Relaxed structures: Pm-3m RuAl(100) on Pm-3m BaZrO3(100)

2 cells of RuAl(100) on 1 of BaZrO3(100), with [01-1] along [010]; the film is strained by −0.4% and −0.4% in the plane and +0.6% along its normal. The learned potential PET-MAD placed the film on the substrate, for up to three pairs of terminations. DFT then relaxed up to 6 Å on each side of the interface, with the rest of the substrate held and the rest of the film rigid, and the same atoms of each slab alone.

The interface (8 Al, 5 Ba, 15 O, 8 Ru and 5 Zr atoms), relaxed in r2SCAN+rVV10:
41
Lattice="4.1947 0 0 0 4.1947 0 0 0 44.8" pbc="T T F"
O 2.089 2.092 6.89
Ba 0.007 0.002 7.04
Zr 2.098 2.097 8.931
O 4.193 2.091 8.957
O 2.095 4.192 8.957
O 2.097 2.096 11.082
Ba 0 4.194 11.104
O 2.097 0 13.171
O 0 2.097 13.171
Zr 2.097 2.097 13.171
Ba 0 0 15.269
O 2.097 2.097 15.269
O 2.097 0 17.366
O 0 2.097 17.366
Zr 2.097 2.097 17.366
Ba 0 0 19.463
O 2.097 2.097 19.463
O 2.097 0 21.554
O 0 2.098 21.555
Zr 2.097 2.098 21.555
Ba 4.194 0.001 23.659
O 2.097 2.098 23.651
O 2.096 0.002 25.634
O 4.194 2.099 25.634
Zr 2.096 2.099 25.724
Ru 2.095 0.003 27.77
Ru 4.193 2.101 27.77
Al 4.193 0.004 29.239
Al 2.096 2.1 29.255
Ru 2.095 0.003 30.705
Ru 4.193 2.101 30.705
Al 4.193 0.003 32.23
Al 2.095 2.101 32.235
Ru 2.095 0.003 33.721
Ru 4.193 2.1 33.721
Al 4.193 0.002 35.177
Al 2.095 2.1 35.177
Ru 2.094 0.001 36.733
Ru 4.192 2.098 36.733
Al 4.193 0.003 38.009
Al 2.095 2.101 38.009

The strained slab of Pm-3m RuAl(100) alone (8 Al and 8 Ru atoms), relaxed in r2SCAN+rVV10:
16
Lattice="4.1947 0 0 0 4.1947 0 0 0 24" pbc="T T F"
Ru 2.387 0.01 6.924
Ru 3.891 2.108 6.925
Al 0.125 0.011 8.409
Al 1.958 2.108 8.409
Ru 2.144 0.01 9.828
Ru 4.134 2.108 9.828
Al 0.018 0.01 11.338
Al 2.065 2.108 11.338
Ru 2.09 0.01 12.805
Ru 4.188 2.108 12.805
Al 4.188 0.01 14.261
Al 2.09 2.107 14.261
Ru 2.089 0.008 15.817
Ru 4.187 2.105 15.817
Al 4.188 0.01 17.093
Al 2.09 2.108 17.093

The interface (8 Al, 5 Ba, 15 O, 8 Ru and 5 Zr atoms), relaxed in r2SCAN+rVV10:
41
Lattice="4.1947 0 0 0 4.1947 0 0 0 44.8" pbc="T T F"
O 2.089 2.092 6.89
Ba 0.007 0.002 7.04
Zr 2.098 2.097 8.931
O 4.193 2.091 8.957
O 2.095 4.192 8.957
O 2.097 2.096 11.082
Ba 0 4.194 11.105
O 2.097 0 13.172
O 0 2.097 13.172
Zr 2.097 2.097 13.172
Ba 0 0 15.269
O 2.097 2.097 15.269
O 2.097 0 17.366
O 0 2.097 17.366
Zr 2.097 2.097 17.366
Ba 0 0 19.464
O 2.097 2.097 19.464
O 2.097 0 21.572
O 0 2.098 21.572
Zr 2.098 2.098 21.557
Ba 0 0.001 23.673
O 2.097 2.098 23.66
Zr 2.098 2.099 25.743
O 2.098 0.001 25.76
O 0 2.099 25.76
Al 2.098 0.001 27.733
Al 0 2.099 27.733
Ru 2.098 2.099 28.876
Ru 0 0.002 29.102
Al 2.098 0.002 30.574
Al 0 2.099 30.574
Ru 0 0.002 32.081
Ru 2.098 2.099 32.071
Al 2.098 0.002 33.551
Al 0 2.099 33.551
Ru 0.002 0.001 35.048
Ru 2.099 2.099 35.048
Al 2.099 0.001 36.523
Al 0.002 2.098 36.523
Ru 0.003 0.002 37.927
Ru 2.101 2.099 37.927

The strained slab of Pm-3m RuAl(100) alone (8 Al and 8 Ru atoms), relaxed in r2SCAN+rVV10:
16
Lattice="4.1947 0 0 0 4.1947 0 0 0 24" pbc="T T F"
Al 2.098 0.005 6.947
Al 0.001 2.102 6.947
Ru 0.001 0.005 8.164
Ru 2.098 2.102 8.164
Al 2.098 0.005 9.739
Al 0.001 2.102 9.739
Ru 0.001 0.005 11.223
Ru 2.098 2.102 11.223
Al 2.098 0.005 12.696
Al 0.001 2.103 12.696
Ru 0.003 0.005 14.192
Ru 2.1 2.102 14.192
Al 2.1 0.004 15.668
Al 0.003 2.102 15.668
Ru 0.004 0.005 17.072
Ru 2.101 2.103 17.072
